Relaxed structures: P63/mmc Tb(10-10) on Fm-3m YSe(100)

5 cells of Tb(10-10) on 6 of YSe(100), with [2-423] along [01-3]; the film is strained by −0.1% and −3.3% in the plane and +1.0% along its normal. The learned potential PET-MAD placed the film on the substrate, for up to three pairs of terminations. DFT then relaxed up to 6 Å on each side of the interface, with the rest of the substrate held and the rest of the film rigid, and the same atoms of each slab alone.

The interface (Se30Tb40Y30), relaxed in r2SCAN+rVV10:
100
Lattice="4.0599 8.1197 0 -8.1197 8.1197 0 0 0 38.4" pbc="T T F"
Se -2.03 6.088 6.819
Se 2.03 6.088 6.819
Se -6.09 10.147 6.819
Se -2.03 10.147 6.819
Se 2.03 10.147 6.819
Se -2.03 14.207 6.819
Y 0 4.057 7.216
Y -4.06 8.117 7.216
Y 0 8.117 7.216
Y -4.06 12.177 7.216
Y 0 12.177 7.216
Y -4.06 16.236 7.216
Y -2.03 6.083 9.793
Y 2.03 6.084 9.793
Y -6.09 10.143 9.793
Y -2.03 10.143 9.793
Y 2.03 10.143 9.793
Y -2.03 14.203 9.793
Se -0.001 4.055 9.939
Se -4.061 8.115 9.939
Se -0.001 8.115 9.939
Se -4.061 12.175 9.939
Se -0.001 12.175 9.939
Se -4.061 16.235 9.939
Y 0 0 12.73
Se -2.03 2.03 12.73
Y -4.06 4.06 12.73
Y 0 4.06 12.73
Se -6.09 6.09 12.73
Se -2.03 6.09 12.73
Se 2.03 6.09 12.73
Y -4.06 8.12 12.73
Y 0 8.12 12.73
Se -6.09 10.15 12.73
Se -2.03 10.15 12.73
Y -4.06 12.18 12.73
Se -0.017 4.075 15.533
Se 0.018 8.11 15.535
Y -2.03 2.033 15.596
Se -4.072 8.118 15.556
Y -2.031 10.133 15.638
Y -6.088 10.174 15.641
Se -4.047 12.189 15.558
Se -4.057 4.071 15.652
Y -6.089 6.094 15.743
Se 4.058 8.115 15.653
Y -2.043 6.122 15.806
Y 2.043 6.065 15.809
Y -0.19 4.235 18.338
Y 0.192 7.953 18.344
Y -4.219 8.33 18.348
Se -2.031 2.037 18.358
Se -1.875 9.999 18.446
Y -3.896 11.983 18.352
Se -6.24 10.314 18.451
Y -0.006 0.021 18.623
Y -4.053 4.056 18.625
Se -6.089 6.098 18.669
Se 2.189 5.892 18.829
Se -2.185 6.298 18.821
Tb 1.477 3.435 21.102
Tb -1.473 8.795 21.104
Tb -2.03 2.047 21.163
Tb -4.464 6.744 21.253
Tb -3.663 13.591 21.253
Tb -1.519 5.295 21.801
Tb 1.515 6.927 21.816
Tb -4.061 10.17 22.227
Tb -7.309 8.488 22.294
Tb -0.81 11.853 22.296
Tb -0.419 2.923 24.177
Tb -2.794 7.652 24.152
Tb 0.417 9.302 24.18
Tb -5.329 12.689 24.153
Tb -6.093 6.112 24.307
Tb -3.235 4.456 25.211
Tb -0.002 6.112 25.196
Tb 3.231 7.767 25.21
Tb -5.688 9.386 25.23
Tb -2.436 10.957 25.23
Tb -2.031 2.053 27.381
Tb 1.217 3.677 27.381
Tb -4.467 6.925 27.381
Tb -1.219 8.549 27.381
Tb -3.655 13.421 27.381
Tb -1.626 5.301 28.472
Tb 1.622 6.925 28.472
Tb -7.309 8.549 28.472
Tb -4.062 10.173 28.472
Tb -0.814 11.797 28.472
Tb -0.415 2.858 30.45
Tb -6.098 6.106 30.45
Tb -2.851 7.73 30.45
Tb 0.397 9.354 30.45
Tb -5.287 12.601 30.45
Tb -3.256 4.484 31.577
Tb -0.008 6.108 31.577
Tb 3.24 7.732 31.577
Tb -5.692 9.356 31.577
Tb -2.444 10.98 31.577

The strained slab of P63/mmc Tb(10-10) alone (Tb40), relaxed in r2SCAN+rVV10:
40
Lattice="4.0599 8.1197 0 -8.1197 8.1197 0 0 0 24" pbc="T T F"
Tb -2.036 2.06 6.758
Tb 1.213 3.682 6.758
Tb -4.468 6.925 6.758
Tb -1.222 8.552 6.758
Tb -3.656 13.422 6.758
Tb -1.628 5.306 7.913
Tb 1.621 6.929 7.91
Tb -7.312 8.552 7.909
Tb -4.065 10.175 7.911
Tb -0.817 11.8 7.913
Tb -0.409 2.868 9.804
Tb -6.093 6.117 9.805
Tb -2.846 7.741 9.806
Tb 0.402 9.363 9.805
Tb -5.28 12.613 9.804
Tb -3.251 4.492 10.909
Tb -0.003 6.116 10.909
Tb 3.244 7.741 10.909
Tb -5.688 9.365 10.909
Tb -2.44 10.989 10.909
Tb -2.031 2.059 13.083
Tb 1.217 3.683 13.083
Tb -4.467 6.931 13.083
Tb -1.219 8.555 13.083
Tb -3.655 13.427 13.083
Tb -1.626 5.307 14.174
Tb 1.622 6.931 14.174
Tb -7.309 8.555 14.174
Tb -4.062 10.179 14.174
Tb -0.814 11.803 14.174
Tb -0.415 2.864 16.152
Tb -6.098 6.111 16.152
Tb -2.851 7.735 16.152
Tb 0.397 9.359 16.152
Tb -5.287 12.607 16.152
Tb -3.256 4.49 17.279
Tb -0.008 6.114 17.279
Tb 3.24 7.738 17.279
Tb -5.692 9.362 17.279
Tb -2.444 10.986 17.279
